Crystal record: AgHgInTe3 (Cm)

AgHgInTe3 was modelled from AgZnInTe3 (Cm; itself a constructed crystal) by replacing Zn by Hg.

Method
The geometry is from r2SCAN (VASP, 500 eV cutoff) under symmetry constraints. Single-point runs followed with the hybrid HSE06 (VASP). Values from PBEsol (VASP) and the machine-learned potential MACE-MPA-0 follow a separate relaxation.

Computing times, on virtual CPUs of a shared AMD EPYC server
Method | k-points | One run
r2SCAN (VASP) | 8×6×8 | not given
r2SCAN (GPAW) | 8×6×8 | 11 min on 8 CPUs
PBEsol (VASP) | 8×6×8 | not given
mBJ (VASP) | 8×6×8 | not given
LMBJ (VASP) | 8×6×8 | not given
PBE0-1/3 (VASP) | 5×4×5 | not given
HSE06 (VASP) | 8×6×8 | not given
MACE-MPA-0 | n/a | under 1 s on 1 CPU
One run is the wall time to compute the 6-atom cell from scratch, at fixed geometry with those k-points, plus any analysis of its bands, orbitals and charges, which differs between methods. HSE06 (VASP) takes its exact exchange from every second k-point along each axis.

Spin-orbit coupling is left out of the properties listed below, though the crystal holds Hg and Te.

Structure
{"space_group": "Cm (No. 8)", "abc_angstrom": [15.262, 4.604, 6.538], "angles": [90, 115.36, 90], "sites": [["Hg", "2a", 0.3419, 0, 0.347], ["Ag", "2a", 0.0046, 0, 0.0029], ["In", "2a", 0.6679, 0, 0.6854], ["Te", "2a", 0.1678, 0, 0.4235], ["Te", "2a", 0.504, 0, 0.7691], ["Te", "2a", 0.8398, 0, 0.0882]]}

In has 4 Te at 2.78 to 2.87 Å; Ag has 4 Te at 2.76 to 2.81 Å; Hg has 4 Te at 2.81 to 2.91 Å.

Stability
At 0 K, MACE-MPA-0 finds no imaginary vibration in a supercell of 48 atoms.

Properties
Band gap (eV): r2SCAN gives 0.00, HSE06 gives 0.40, PBEsol gives 0.00
Formation energy (eV/atom): r2SCAN gives −0.307, PBEsol gives −0.190, MACE-MPA-0 gives −0.272
Volume per atom (Å³): r2SCAN gives 34.59, PBEsol gives 33.56, MACE-MPA-0 gives 35.77
Bulk modulus (GPa): MACE-MPA-0 gives 35

It has no band gap in r2SCAN. PBE0-1/3 typically makes a semiconductor's gap 1.1 eV too wide. The hybrid PBE0-1/3 in the program VASP disagrees on the band gap, giving 1.40 eV.